Relaxed structures: Pnma Cr3C(010) on Fm-3m Be2C(111)

2 cells of Cr3C(010) on 6 of Be2C(111), with [100] along [1-21]; the film is strained by +2.6% and +2.1% in the plane and −2.1% along its normal. The learned potential PET-MAD placed the film on the substrate, for up to three pairs of terminations. DFT then relaxed up to 6 Å on each side of the interface, with the rest of the substrate held and the rest of the film rigid, and the same atoms of each slab alone.

The interface (96 Be, 64 C and 48 Cr atoms), relaxed in r2SCAN+rVV10:
208
Lattice="0 5.2971 0 -9.1749 0 0 0 0 44.8" pbc="T T F"
Be -7.645 0.885 6.708
Be -4.587 0.885 6.708
Be -1.529 0.885 6.708
Be -6.116 3.534 6.708
Be -3.058 3.534 6.708
Be 0 3.534 6.708
C -9.173 1.767 7.181
C -6.115 1.767 7.181
C -3.057 1.767 7.181
C -7.644 4.415 7.181
C -4.586 4.415 7.181
C -1.528 4.415 7.181
Be -9.174 0.002 7.802
Be -6.115 0.002 7.802
Be -3.057 0.002 7.802
Be -7.645 2.65 7.802
Be -4.586 2.65 7.802
Be -1.528 2.65 7.802
Be -9.174 1.767 9.057
Be -6.115 1.767 9.057
Be -3.057 1.767 9.057
Be -7.644 4.415 9.057
Be -4.586 4.415 9.057
Be -1.528 4.415 9.057
C -6.116 0.001 9.693
C -3.058 0.001 9.693
C 0 0.001 9.693
C -7.646 2.649 9.693
C -4.587 2.649 9.693
C -1.529 2.649 9.693
Be -7.645 0.883 10.302
Be -4.587 0.883 10.302
Be -1.529 0.883 10.302
Be -6.116 3.532 10.302
Be -3.058 3.532 10.302
Be 0 3.532 10.302
Be -6.117 0 11.544
Be -3.058 0 11.544
Be 0 0 11.544
Be -7.646 2.649 11.544
Be -4.587 2.649 11.544
Be -1.529 2.649 11.544
C -7.646 0.883 12.168
C -4.587 0.883 12.168
C -1.529 0.883 12.168
C -6.117 3.531 12.168
C -3.058 3.531 12.168
C 0 3.531 12.168
Be -6.117 1.766 12.793
Be -3.058 1.766 12.793
Be 0 1.766 12.793
Be -7.646 4.414 12.793
Be -4.587 4.414 12.793
Be -1.529 4.414 12.793
Be -7.646 0.883 14.041
Be -4.587 0.883 14.041
Be -1.529 0.883 14.041
Be -6.117 3.531 14.041
Be -3.058 3.531 14.041
Be 0 3.531 14.041
C -6.117 1.766 14.666
C -3.058 1.766 14.666
C 0 1.766 14.666
C -7.646 4.414 14.666
C -4.587 4.414 14.666
C -1.529 4.414 14.666
Be -6.117 0 15.29
Be -3.058 0 15.29
Be 0 0 15.29
Be -7.646 2.649 15.29
Be -4.587 2.649 15.29
Be -1.529 2.649 15.29
Be -6.117 1.766 16.538
Be -3.058 1.766 16.538
Be 0 1.766 16.538
Be -7.646 4.414 16.538
Be -4.587 4.414 16.538
Be -1.529 4.414 16.538
C -6.117 0 17.163
C -3.058 0 17.163
C 0 0 17.163
C -7.646 2.649 17.163
C -4.587 2.649 17.163
C -1.529 2.649 17.163
Be -7.646 0.883 17.787
Be -4.587 0.883 17.787
Be -1.529 0.883 17.787
Be -6.117 3.531 17.787
Be -3.058 3.531 17.787
Be 0 3.531 17.787
Be -6.117 0 19.035
Be -3.058 0 19.035
Be 0 0 19.035
Be -7.646 2.649 19.035
Be -4.587 2.649 19.035
Be -1.529 2.649 19.035
C -7.646 0.883 19.66
C -4.587 0.883 19.66
C -1.529 0.883 19.66
C -6.117 3.531 19.66
C -3.058 3.531 19.66
C 0 3.531 19.66
Be -6.117 1.766 20.284
Be -3.058 1.766 20.284
Be 0 1.766 20.284
Be -7.646 4.414 20.284
Be -4.587 4.414 20.284
Be -1.529 4.414 20.284
Be -7.641 0.885 21.523
Be -4.586 0.879 21.536
Be -1.531 0.883 21.526
Be -6.115 3.532 21.526
Be -3.06 3.528 21.536
Be -0.004 3.534 21.523
C 0 1.771 22.137
C -7.646 4.42 22.137
C -6.12 1.764 22.152
C -3.064 1.76 22.169
C -4.582 4.409 22.169
C -1.526 4.413 22.152
Be -0.005 0.018 22.752
Be -4.61 2.633 22.785
Be -1.529 2.645 22.776
Be -7.642 2.667 22.752
Be -6.117 5.293 22.776
Be -3.036 5.281 22.785
Be -3.067 1.741 24.04
Be -9.143 1.811 24.004
Be -4.579 4.389 24.04
Be -7.678 4.459 24.004
Be -6.127 1.74 24.055
Be -1.52 4.389 24.055
C -9.146 0.033 24.625
C -7.676 2.681 24.626
C -4.638 2.619 24.692
C -1.512 2.64 24.65
C -6.134 5.289 24.65
C -3.009 5.267 24.692
Be -1.419 0.904 25.119
Be -6.228 3.553 25.119
Be -4.555 0.774 25.32
Be -7.697 0.984 25.269
Be -3.092 3.423 25.32
Be -9.125 3.632 25.269
Cr -5.151 2.485 26.772
Cr -1.261 2.47 26.804
Cr -6.385 5.116 26.804
Cr -2.497 5.135 26.773
Cr -8.995 0.254 27.119
Cr -7.83 2.904 27.12
Cr -4.341 0.411 27.69
Cr -3.308 3.06 27.69
C -9.073 1.941 28.447
C -7.751 4.589 28.446
Cr -6.729 1.222 28.567
Cr -0.922 3.869 28.568
Cr -1.802 1.165 28.669
Cr -5.847 3.813 28.669
C -4.813 2.075 28.832
C -2.837 4.724 28.833
Cr -8.798 0.424 29.849
Cr -8.025 3.073 29.849
Cr -4.296 0.421 29.97
Cr -3.355 3.071 29.969
Cr -5.708 2.287 30.691
Cr -1.096 2.28 30.679
Cr -6.552 4.929 30.68
Cr -1.941 4.937 30.691
C -5.27 0.674 31.91
C -0.683 0.674 31.91
Cr -7.987 1.502 31.908
Cr -3.4 1.502 31.908
C -6.967 3.32 31.906
C -2.38 3.32 31.906
Cr -8.836 4.15 31.911
Cr -4.249 4.15 31.911
Cr -5.669 2.293 33.153
Cr -1.081 2.293 33.153
Cr -6.569 4.942 33.155
Cr -1.982 4.942 33.155
Cr -8.862 0.436 33.872
Cr -4.274 0.436 33.872
Cr -7.958 3.079 33.875
Cr -3.371 3.079 33.875
C -4.704 2.064 35.106
C -0.117 2.064 35.106
C -7.53 4.714 35.109
C -2.942 4.714 35.109
Cr -6.526 1.196 35.168
Cr -1.938 1.196 35.168
Cr -5.71 3.843 35.171
Cr -1.123 3.843 35.171
Cr -8.814 0.443 36.311
Cr -4.226 0.443 36.311
Cr -8.009 3.087 36.308
Cr -3.422 3.087 36.308
Cr -5.687 2.31 37.209
Cr -1.1 2.31 37.209
Cr -6.555 4.958 37.205
Cr -1.968 4.958 37.205
Cr -7.964 1.469 38.15
Cr -3.377 1.469 38.15
Cr -8.867 4.116 38.145
Cr -4.28 4.116 38.145
C -5.155 0.638 38.151
C -0.568 0.638 38.151
C -7.089 3.287 38.153
C -2.501 3.287 38.153

The strained slab of Pnma Cr3C(010) alone (16 C and 48 Cr atoms), relaxed in r2SCAN+rVV10:
64
Lattice="0 5.2971 0 -9.1749 0 0 0 0 25.6" pbc="T T F"
Cr -5.876 2.272 7.121
Cr -1.287 2.271 7.122
Cr -6.364 4.92 7.12
Cr -1.778 4.919 7.122
Cr -8.813 0.483 7.718
Cr -4.224 0.488 7.718
Cr -8.023 3.14 7.716
Cr -3.433 3.135 7.717
Cr -6.523 1.23 8.856
Cr -1.932 1.227 8.858
Cr -5.723 3.877 8.856
Cr -1.137 3.875 8.858
C -4.659 2.075 8.96
C -0.068 2.075 8.958
C -7.584 4.724 8.96
C -2.999 4.724 8.959
Cr -8.848 0.463 10.168
Cr -4.26 0.463 10.168
Cr -7.985 3.113 10.168
Cr -3.397 3.113 10.167
Cr -5.692 2.317 10.928
Cr -1.105 2.317 10.929
Cr -6.55 4.965 10.929
Cr -1.962 4.965 10.929
C -5.273 0.704 12.158
C -0.686 0.704 12.158
Cr -7.99 1.532 12.156
Cr -3.403 1.532 12.156
C -6.97 3.351 12.154
C -2.383 3.351 12.154
Cr -8.839 4.18 12.159
Cr -4.252 4.18 12.159
Cr -5.672 2.323 13.401
Cr -1.084 2.323 13.401
Cr -6.572 4.972 13.402
Cr -1.985 4.972 13.402
Cr -8.865 0.466 14.12
Cr -4.277 0.466 14.12
Cr -7.962 3.11 14.123
Cr -3.374 3.11 14.123
Cr -6.529 1.227 15.416
Cr -1.941 1.227 15.416
C -4.707 2.094 15.354
C -0.12 2.094 15.354
Cr -5.713 3.874 15.419
Cr -1.126 3.874 15.419
C -7.533 4.744 15.357
C -2.946 4.744 15.357
Cr -8.817 0.473 16.558
Cr -4.23 0.473 16.558
Cr -8.012 3.117 16.556
Cr -3.425 3.117 16.556
Cr -5.69 2.341 17.456
Cr -1.103 2.341 17.456
Cr -6.558 4.988 17.453
Cr -1.971 4.988 17.453
C -5.159 0.668 18.399
C -0.571 0.668 18.399
Cr -7.968 1.499 18.398
Cr -3.38 1.499 18.398
C -7.092 3.317 18.401
C -2.504 3.317 18.401
Cr -8.87 4.147 18.393
Cr -4.283 4.147 18.393

The interface (96 Be, 64 C and 48 Cr atoms), relaxed in r2SCAN+rVV10:
208
Lattice="0 5.2971 0 -9.1749 0 0 0 0 44.8" pbc="T T F"
Be -7.645 0.885 6.572
Be -4.587 0.885 6.572
Be -1.529 0.885 6.572
Be -6.116 3.534 6.572
Be -3.058 3.534 6.572
Be 0 3.534 6.572
C -9.173 1.767 7.044
C -6.115 1.767 7.044
C -3.057 1.767 7.044
C -7.644 4.415 7.044
C -4.586 4.415 7.044
C -1.528 4.415 7.044
Be -9.174 0.002 7.666
Be -6.115 0.002 7.666
Be -3.057 0.002 7.666
Be -7.645 2.65 7.666
Be -4.586 2.65 7.666
Be -1.528 2.65 7.666
Be -9.174 1.767 8.921
Be -6.115 1.767 8.921
Be -3.057 1.767 8.921
Be -7.644 4.415 8.921
Be -4.586 4.415 8.921
Be -1.528 4.415 8.921
C -6.116 0.001 9.557
C -3.058 0.001 9.557
C 0 0.001 9.557
C -7.646 2.649 9.557
C -4.587 2.649 9.557
C -1.529 2.649 9.557
Be -7.645 0.883 10.166
Be -4.587 0.883 10.166
Be -1.529 0.883 10.166
Be -6.116 3.532 10.166
Be -3.058 3.532 10.166
Be 0 3.532 10.166
Be -6.117 0 11.408
Be -3.058 0 11.408
Be 0 0 11.408
Be -7.646 2.649 11.408
Be -4.587 2.649 11.408
Be -1.529 2.649 11.408
C -7.646 0.883 12.033
C -4.587 0.883 12.033
C -1.529 0.883 12.033
C -6.117 3.531 12.033
C -3.058 3.531 12.033
C 0 3.531 12.033
Be -6.117 1.766 12.657
Be -3.058 1.766 12.657
Be 0 1.766 12.657
Be -7.646 4.414 12.657
Be -4.587 4.414 12.657
Be -1.529 4.414 12.657
Be -7.646 0.883 13.905
Be -4.587 0.883 13.905
Be -1.529 0.883 13.905
Be -6.117 3.531 13.905
Be -3.058 3.531 13.905
Be 0 3.531 13.905
C -6.117 1.766 14.529
C -3.058 1.766 14.529
C 0 1.766 14.529
C -7.646 4.414 14.529
C -4.587 4.414 14.529
C -1.529 4.414 14.529
Be -6.117 0 15.154
Be -3.058 0 15.154
Be 0 0 15.154
Be -7.646 2.649 15.154
Be -4.587 2.649 15.154
Be -1.529 2.649 15.154
Be -6.117 1.766 16.402
Be -3.058 1.766 16.402
Be 0 1.766 16.402
Be -7.646 4.414 16.402
Be -4.587 4.414 16.402
Be -1.529 4.414 16.402
C -6.117 0 17.027
C -3.058 0 17.027
C 0 0 17.027
C -7.646 2.649 17.027
C -4.587 2.649 17.027
C -1.529 2.649 17.027
Be -7.646 0.883 17.651
Be -4.587 0.883 17.651
Be -1.529 0.883 17.651
Be -6.117 3.531 17.651
Be -3.058 3.531 17.651
Be 0 3.531 17.651
Be -6.117 0 18.899
Be -3.058 0 18.899
Be 0 0 18.899
Be -7.646 2.649 18.899
Be -4.587 2.649 18.899
Be -1.529 2.649 18.899
C -7.646 0.883 19.524
C -4.587 0.883 19.524
C -1.529 0.883 19.524
C -6.117 3.531 19.524
C -3.058 3.531 19.524
C 0 3.531 19.524
Be -6.117 1.766 20.148
Be -3.058 1.766 20.148
Be 0 1.766 20.148
Be -7.646 4.414 20.148
Be -4.587 4.414 20.148
Be -1.529 4.414 20.148
Be -7.644 0.879 21.383
Be -4.579 0.879 21.395
Be -1.533 0.89 21.401
Be -6.112 3.526 21.382
Be -3.053 3.535 21.406
Be -0.007 3.531 21.402
C -6.112 1.758 21.987
C -3.058 1.765 22.038
C -0.001 1.768 22.022
C -7.65 4.415 22.002
C -4.577 4.415 22.022
C -1.524 4.415 22.037
Be -0.013 0.011 22.628
Be -7.616 2.641 22.609
Be -4.598 2.637 22.63
Be -6.124 5.288 22.615
Be -3.022 0.004 22.665
Be -1.546 2.651 22.673
Be -6.09 1.736 23.877
Be -9.155 1.807 23.885
Be -7.692 4.423 23.866
Be -4.556 4.437 23.875
Be -3.103 1.748 23.962
Be -1.503 4.388 23.991
C -9.148 0.011 24.542
C -7.608 2.649 24.466
C -4.634 2.636 24.514
C -6.137 5.29 24.472
C -1.523 2.641 24.566
C -3.042 5.288 24.578
Be -6.113 3.594 24.828
Be -7.678 0.955 25.022
Be -1.425 0.899 25.075
Be -9.038 3.549 25.245
Be -3.174 3.512 25.157
Be -4.621 0.858 25.289
Cr -6.213 2.409 26.613
Cr -6.538 5.074 26.558
Cr -1.641 2.576 26.682
Cr -2.679 5.15 26.699
Cr -9.001 0.193 27.045
Cr -8.583 3.107 27.636
Cr -4.045 3.129 27.594
Cr -4.748 0.507 27.761
C -7.529 1.309 27.78
C -1.215 4.155 27.805
C -2.933 1.47 27.854
C -5.803 3.964 27.946
Cr -6.261 2.345 29.017
Cr -1.592 2.446 29
Cr -7.093 5.02 29.003
Cr -2.501 5.095 29.038
Cr -8.577 1.581 29.641
Cr -0.185 4.277 29.643
Cr -3.905 1.646 29.732
Cr -4.725 4.207 29.722
Cr -6.23 0.792 30.94
C -8.115 5.294 30.949
C -3.494 0.007 30.981
Cr -1.588 0.827 30.967
C -5.228 2.631 30.969
C -0.555 2.67 30.951
Cr -7.129 3.432 30.958
Cr -2.445 3.491 30.97
Cr -8.486 1.617 32.201
Cr -3.898 1.617 32.201
Cr -4.799 4.266 32.203
Cr -0.211 4.266 32.203
Cr -6.188 2.404 32.923
Cr -1.601 2.404 32.923
Cr -7.091 5.057 32.92
Cr -2.504 5.057 32.92
Cr -4.773 0.515 34.146
Cr -0.186 0.515 34.146
Cr -8.509 3.163 34.145
Cr -3.921 3.163 34.145
C -7.485 1.37 34.179
C -2.898 1.37 34.179
C -5.795 4.019 34.181
C -1.207 4.019 34.181
Cr -6.202 2.409 35.412
Cr -1.615 2.409 35.412
Cr -7.078 5.057 35.413
Cr -2.49 5.057 35.413
Cr -8.508 1.654 36.165
Cr -3.92 1.654 36.165
Cr -4.777 4.303 36.167
Cr -0.19 4.303 36.167
Cr -6.223 0.858 37.435
Cr -1.635 0.858 37.435
C -5.293 2.644 37.374
C -0.706 2.644 37.374
Cr -7.06 3.503 37.434
Cr -2.473 3.503 37.434
C -7.987 5.293 37.371
C -3.4 5.293 37.371
Cr -8.451 1.731 38.303
Cr -3.863 1.731 38.303
Cr -4.829 4.382 38.302
Cr -0.242 4.382 38.302

The strained slab of Pnma Cr3C(010) alone (16 C and 48 Cr atoms), relaxed in r2SCAN+rVV10:
64
Lattice="0 5.2971 0 -9.1749 0 0 0 0 25.6" pbc="T T F"
Cr -6.256 2.422 6.994
Cr -1.668 2.422 6.994
Cr -6.967 5.071 6.994
Cr -2.379 5.071 6.994
Cr -4.731 0.534 7.906
Cr -0.143 0.534 7.906
Cr -8.496 3.18 7.905
Cr -3.909 3.18 7.905
C -7.574 1.407 7.988
C -2.986 1.407 7.988
C -5.65 4.056 7.99
C -1.063 4.056 7.99
Cr -6.196 2.4 9.199
Cr -1.608 2.4 9.199
Cr -7.031 5.047 9.197
Cr -2.443 5.047 9.197
Cr -8.476 1.615 9.935
Cr -3.888 1.615 9.935
Cr -4.748 4.263 9.935
Cr -0.161 4.263 9.935
C -8.067 0.011 11.185
C -3.48 0.011 11.185
Cr -6.178 0.843 11.203
Cr -1.59 0.843 11.203
C -5.157 2.66 11.185
C -0.57 2.66 11.185
Cr -7.046 3.491 11.205
Cr -2.459 3.491 11.205
Cr -8.456 1.627 12.44
Cr -3.868 1.627 12.44
Cr -4.769 4.276 12.442
Cr -0.181 4.276 12.442
Cr -6.158 2.413 13.162
Cr -1.571 2.413 13.162
Cr -7.062 5.067 13.159
Cr -2.474 5.067 13.159
Cr -4.744 0.524 14.385
Cr -0.156 0.524 14.385
C -7.456 1.38 14.418
C -2.868 1.38 14.418
Cr -8.479 3.173 14.384
Cr -3.892 3.173 14.384
C -5.765 4.029 14.419
C -1.177 4.029 14.419
Cr -6.172 2.419 15.651
Cr -1.585 2.419 15.651
Cr -7.048 5.067 15.652
Cr -2.46 5.067 15.652
Cr -8.478 1.664 16.404
Cr -3.89 1.664 16.404
Cr -4.747 4.313 16.406
Cr -0.16 4.313 16.406
C -7.957 0.005 17.61
C -3.37 0.005 17.61
C -5.263 2.654 17.613
C -0.676 2.654 17.613
Cr -6.193 0.868 17.674
Cr -1.606 0.868 17.674
Cr -7.03 3.513 17.673
Cr -2.443 3.513 17.673
Cr -8.421 1.741 18.542
Cr -3.834 1.741 18.542
Cr -4.8 4.392 18.541
Cr -0.212 4.392 18.541

The interface (96 Be, 64 C and 48 Cr atoms), relaxed in r2SCAN+rVV10:
208
Lattice="0 5.2971 0 -9.1749 0 0 0 0 44.8" pbc="T T F"
Be -7.645 0.885 6.599
Be -4.587 0.885 6.599
Be -1.529 0.885 6.599
Be -6.116 3.534 6.599
Be -3.058 3.534 6.599
Be 0 3.534 6.599
C -9.173 1.767 7.072
C -6.115 1.767 7.072
C -3.057 1.767 7.072
C -7.644 4.415 7.072
C -4.586 4.415 7.072
C -1.528 4.415 7.072
Be -9.174 0.002 7.693
Be -6.115 0.002 7.693
Be -3.057 0.002 7.693
Be -7.645 2.65 7.693
Be -4.586 2.65 7.693
Be -1.528 2.65 7.693
Be -9.174 1.767 8.948
Be -6.115 1.767 8.948
Be -3.057 1.767 8.948
Be -7.644 4.415 8.948
Be -4.586 4.415 8.948
Be -1.528 4.415 8.948
C -6.116 0.001 9.585
C -3.058 0.001 9.585
C 0 0.001 9.585
C -7.646 2.649 9.585
C -4.587 2.649 9.585
C -1.529 2.649 9.585
Be -7.645 0.883 10.194
Be -4.587 0.883 10.194
Be -1.529 0.883 10.194
Be -6.116 3.532 10.194
Be -3.058 3.532 10.194
Be 0 3.532 10.194
Be -6.117 0 11.435
Be -3.058 0 11.435
Be 0 0 11.435
Be -7.646 2.649 11.435
Be -4.587 2.649 11.435
Be -1.529 2.649 11.435
C -7.646 0.883 12.06
C -4.587 0.883 12.06
C -1.529 0.883 12.06
C -6.117 3.531 12.06
C -3.058 3.531 12.06
C 0 3.531 12.06
Be -6.117 1.766 12.684
Be -3.058 1.766 12.684
Be 0 1.766 12.684
Be -7.646 4.414 12.684
Be -4.587 4.414 12.684
Be -1.529 4.414 12.684
Be -7.646 0.883 13.933
Be -4.587 0.883 13.933
Be -1.529 0.883 13.933
Be -6.117 3.531 13.933
Be -3.058 3.531 13.933
Be 0 3.531 13.933
C -6.117 1.766 14.557
C -3.058 1.766 14.557
C 0 1.766 14.557
C -7.646 4.414 14.557
C -4.587 4.414 14.557
C -1.529 4.414 14.557
Be -6.117 0 15.181
Be -3.058 0 15.181
Be 0 0 15.181
Be -7.646 2.649 15.181
Be -4.587 2.649 15.181
Be -1.529 2.649 15.181
Be -6.117 1.766 16.43
Be -3.058 1.766 16.43
Be 0 1.766 16.43
Be -7.646 4.414 16.43
Be -4.587 4.414 16.43
Be -1.529 4.414 16.43
C -6.117 0 17.054
C -3.058 0 17.054
C 0 0 17.054
C -7.646 2.649 17.054
C -4.587 2.649 17.054
C -1.529 2.649 17.054
Be -7.646 0.883 17.678
Be -4.587 0.883 17.678
Be -1.529 0.883 17.678
Be -6.117 3.531 17.678
Be -3.058 3.531 17.678
Be 0 3.531 17.678
Be -6.117 0 18.927
Be -3.058 0 18.927
Be 0 0 18.927
Be -7.646 2.649 18.927
Be -4.587 2.649 18.927
Be -1.529 2.649 18.927
C -7.646 0.883 19.551
C -4.587 0.883 19.551
C -1.529 0.883 19.551
C -6.117 3.531 19.551
C -3.058 3.531 19.551
C 0 3.531 19.551
Be -6.117 1.766 20.175
Be -3.058 1.766 20.175
Be 0 1.766 20.175
Be -7.646 4.414 20.175
Be -4.587 4.414 20.175
Be -1.529 4.414 20.175
Be -7.632 0.889 21.425
Be -1.542 0.876 21.401
Be -9.162 3.524 21.401
Be -3.072 3.537 21.425
Be -4.593 0.89 21.452
Be -6.111 3.538 21.453
C -9.154 1.779 21.99
C -3.075 1.759 22.043
C -7.629 4.407 22.043
C -1.551 4.428 21.99
C -6.112 1.769 22.111
C -4.593 4.418 22.111
Be -9.17 0.005 22.595
Be -1.534 2.653 22.596
Be -6.131 -0.001 22.723
Be -3.068 0.007 22.677
Be -4.573 2.648 22.723
Be -7.636 2.656 22.677
Be -0.046 1.784 23.825
Be -1.484 4.432 23.825
Be -3.005 1.775 23.957
Be -7.699 4.424 23.956
Be -6.133 1.746 24.064
Be -4.572 4.394 24.065
C -0.034 0.005 24.356
C -1.496 2.653 24.356
C -3.011 0.015 24.639
C -7.694 2.663 24.639
C -6.18 0.008 24.685
C -4.524 2.656 24.685
Be -7.876 0.88 25.127
Be -1.382 0.95 25.131
Be -2.829 3.528 25.127
Be -0.147 3.598 25.13
Be -4.576 0.893 25.278
Be -6.129 3.542 25.278
Cr -7.916 2.638 26.782
Cr -2.791 5.286 26.781
C -8.672 0.849 26.94
C -2.034 3.495 26.94
Cr -6.795 0.011 26.98
Cr -3.911 2.659 26.98
C -4.581 0.765 27.119
C -6.126 3.414 27.119
Cr -1.182 1.786 27.572
Cr -0.353 4.438 27.567
Cr -5.825 1.814 28.216
Cr -4.881 4.463 28.216
Cr -8.097 1.01 28.846
Cr -3.423 1.066 28.835
Cr -7.284 3.716 28.834
Cr -2.607 3.661 28.847
Cr -1.162 0.292 29.891
Cr -0.366 2.942 29.891
Cr -5.791 0.269 30.138
C -6.836 2.112 30.088
C -2.174 2.092 30.105
Cr -4.914 2.918 30.136
C -8.529 4.742 30.108
C -3.87 4.761 30.089
Cr -3.428 1.022 31.33
Cr -8.115 1.07 31.33
Cr -7.277 3.671 31.33
Cr -2.59 3.717 31.328
Cr -5.802 1.847 32.035
Cr -1.215 1.847 32.035
Cr -4.899 4.49 32.038
Cr -0.311 4.49 32.038
C -9.093 0.815 33.283
C -4.506 0.815 33.283
Cr -8.069 2.635 33.285
Cr -3.482 2.635 33.285
C -6.2 3.464 33.28
C -1.613 3.464 33.28
Cr -7.222 5.284 33.28
Cr -2.634 5.284 33.28
Cr -5.801 1.842 34.485
Cr -1.214 1.842 34.485
Cr -4.901 4.491 34.483
Cr -0.314 4.491 34.483
Cr -8.107 1.083 35.259
Cr -3.519 1.083 35.259
Cr -7.186 3.731 35.256
Cr -2.599 3.731 35.256
C -6.823 2.112 36.447
C -2.236 2.112 36.447
Cr -5.784 0.301 36.535
Cr -1.196 0.301 36.535
Cr -4.922 2.957 36.525
Cr -0.335 2.957 36.525
C -8.455 4.763 36.456
C -3.868 4.763 36.456
Cr -8.015 1.025 37.704
Cr -3.428 1.025 37.704
Cr -7.28 3.647 37.708
Cr -2.693 3.647 37.708
Cr -5.542 1.982 38.241
Cr -0.955 1.982 38.241
Cr -5.142 4.623 38.237
Cr -0.554 4.623 38.237

The strained slab of Pnma Cr3C(010) alone (16 C and 48 Cr atoms), relaxed in r2SCAN+rVV10:
64
Lattice="0 5.2971 0 -9.1749 0 0 0 0 25.6" pbc="T T F"
Cr -7.207 0.014 7.165
Cr -2.62 0.014 7.165
C -8.98 0.863 7.18
C -4.393 0.863 7.18
Cr -8.089 2.663 7.166
Cr -3.502 2.663 7.166
C -6.316 3.511 7.18
C -1.729 3.511 7.18
Cr -5.756 1.883 8.145
Cr -1.168 1.883 8.146
Cr -4.953 4.532 8.146
Cr -0.366 4.532 8.145
Cr -8.017 1.071 9.013
Cr -3.429 1.071 9.013
Cr -7.277 3.72 9.013
Cr -2.69 3.721 9.014
Cr -5.778 0.264 10.186
Cr -1.191 0.264 10.186
C -6.771 2.105 10.242
C -2.183 2.105 10.242
Cr -4.928 2.913 10.184
Cr -0.34 2.913 10.184
C -8.523 4.754 10.243
C -3.936 4.754 10.243
Cr -8.059 1.065 11.489
Cr -3.471 1.065 11.489
Cr -7.234 3.713 11.488
Cr -2.647 3.713 11.488
Cr -5.803 1.872 12.194
Cr -1.215 1.872 12.194
Cr -4.899 4.516 12.197
Cr -0.312 4.516 12.197
Cr -7.223 0.012 13.439
Cr -2.635 0.012 13.439
C -9.094 0.84 13.442
C -4.506 0.84 13.442
Cr -8.07 2.66 13.443
Cr -3.483 2.66 13.443
C -6.201 3.489 13.438
C -1.613 3.489 13.438
Cr -5.802 1.867 14.643
Cr -1.215 1.867 14.643
Cr -4.902 4.516 14.642
Cr -0.314 4.516 14.642
Cr -8.108 1.108 15.418
Cr -3.52 1.108 15.418
Cr -7.187 3.756 15.414
Cr -2.599 3.756 15.414
C -6.824 2.137 16.606
C -2.236 2.137 16.606
C -8.456 4.788 16.614
C -3.868 4.788 16.614
Cr -5.784 0.327 16.693
Cr -1.197 0.327 16.693
Cr -4.923 2.982 16.684
Cr -0.335 2.982 16.684
Cr -8.016 1.05 17.863
Cr -3.429 1.05 17.863
Cr -7.281 3.673 17.867
Cr -2.693 3.673 17.867
Cr -5.543 2.007 18.4
Cr -0.955 2.007 18.4
Cr -5.143 4.648 18.396
Cr -0.555 4.648 18.396
